Relaxed surfaces of UCoSb2 (P4/nmm)

Miller indices refer to the conventional cell with roughly a = 4.3 Å, c = 9.2 Å. A slab's termination, or an adsorbate's site, needn't be the most stable one. Unless it was free, the lattice is the bulk crystal's, which may come from another functional.

A (001) slab with OH added as an adsorbate (Co4HOSb8U4, net moment 3.7 μB), relaxed in RPBE with the first 8 atoms held:
18
Lattice="4.3892 4.3892 0 -4.3892 4.3892 0 0 0 22.0951" pbc="T T F"
Sb -1.097 1.097 6.434
Sb -3.292 3.292 6.434
Sb 1.097 3.292 6.434
Sb -1.097 5.487 6.434
U -1.097 3.292 8.965
U 3.292 3.292 8.965
Sb 1.097 1.097 9.578
Sb 1.097 5.487 9.578
Co 1.096 3.31 11.094
Co -1.079 5.486 11.094
Co 3.273 5.486 11.095
Co 1.096 7.663 11.095
Sb -1.099 3.291 12.671
Sb 3.29 3.292 12.672
U 1.095 5.487 12.837
U 1.096 1.097 13.058
O 1.079 1.098 15.157
H 1.034 1.099 16.123
